Relaxed point defects in Pt5Ge (C2/m)

Each is one defect in a periodic cell, named by the atoms that it adds and removes. Nearby atoms may have rearranged, and its site needn't be the most stable one. Unless it was free, the lattice is the bulk crystal's, which may come from another functional.

One interstitial N atom (Ge12NPt60), relaxed in r2SCAN with the lattice free:
73
Lattice="-3.7553 3.8396 8.6428 -11.1796 0.0029 -0.0492 -8.3817 -11.5116 -0.0378" pbc="T T T"
Pt -11.181 -9.117 -0.051
Pt -8.343 -10.052 0
Pt -11.19 -6.272 0
Pt -13.954 -5.278 -0.015
Pt -2.762 -2.447 0.022
Pt -11.142 -1.406 -0.023
Pt -13.32 -7.735 1.203
Pt -7.688 -7.652 1.235
Pt -10.447 -3.799 1.2
Pt -4.895 -3.842 1.216
Pt -7.703 -0.039 1.154
Pt -2.035 -0.001 1.26
Ge -15.745 -7.616 1.631
Ge -10.116 -7.691 1.745
Ge -7.34 -3.822 1.722
Ge -4.456 -0.063 1.67
Ge -12.887 -3.837 1.752
Ge -10.102 0.028 1.765
Pt -14.473 -9.856 2.587
Pt -17.184 -9.454 2.713
Pt -17.273 -5.789 2.722
Pt -14.459 -1.993 2.744
Pt -20.024 -9.647 2.753
Pt -11.663 -9.554 2.755
Pt -11.611 -5.752 2.764
Pt -14.464 -5.708 2.764
Pt -8.859 -5.659 2.776
Pt -8.863 -1.993 2.756
Pt -6.081 -1.86 2.761
Pt -11.66 -1.839 2.781
Pt -18.687 -7.636 4.191
Pt -12.939 -7.589 4.152
Pt -15.872 -3.832 4.179
Pt -10.28 -3.809 4.221
Pt -7.492 -0.055 4.22
Pt -13.09 0.009 4.207
N -14.457 -8.801 4.256
Pt -10.211 -7.65 4.325
Pt -13.048 -3.841 4.344
Pt -10.223 0.013 4.327
Pt -15.962 -7.572 4.384
Pt -7.446 -3.806 4.363
Pt -4.637 -0.063 4.366
Pt -11.665 1.86 5.746
Pt -11.645 -5.805 5.806
Pt -17.293 -5.729 5.777
Pt -14.465 -5.69 5.785
Pt -8.865 -5.666 5.788
Pt -14.452 -2.018 5.787
Pt -8.856 -1.97 5.795
Pt -6.053 -1.858 5.836
Pt -11.664 -1.835 5.77
Pt -8.844 1.962 5.792
Pt -3.325 2.03 5.838
Pt -6.043 1.655 5.958
Ge -18.794 -7.689 6.757
Ge -16.004 -3.828 6.839
Ge -10.426 -3.819 6.81
Ge -13.203 0.011 6.777
Ge -13.145 -7.617 6.882
Ge -7.67 -0.06 6.935
Pt -21.228 -7.663 7.27
Pt -15.56 -7.728 7.339
Pt -12.86 -3.823 7.346
Pt -10.097 0.009 7.326
Pt -18.464 -3.795 7.35
Pt -15.599 -0.053 7.376
Pt -17.721 -6.282 8.513
Pt -20.547 -5.253 8.528
Pt -9.409 -2.386 8.586
Pt -12.164 -1.413 8.594
Pt -12.145 1.428 8.551
Pt -9.337 2.397 8.577
